Relaxed crystal structures

LiPN2 (Pna21), relaxed in r2SCAN:
{"group": "Pna2_1", "cell": {"a": 4.884, "b": 6.388, "c": 4.767}, "sites": [["Li", "4a", 0.0697, 0.6245, 0.985], ["P", "4a", 0.063, 0.1248, -0.0024], ["N", "4a", 0.0383, 0.086, 0.3369], ["N", "4a", 0.1155, 0.6664, 0.4137]]}

LiRhO2 (Fd-3m), relaxed in r2SCAN:
{"group": "Fd-3m", "origin": 2, "cell": {"a": 8.479}, "sites": [["Li", "16c", 0, 0, 0], ["Rh", "16d", 0.5, 0.5, 0.5], ["O", "32e", 0.2571, 0.2571, 0.2571]]}
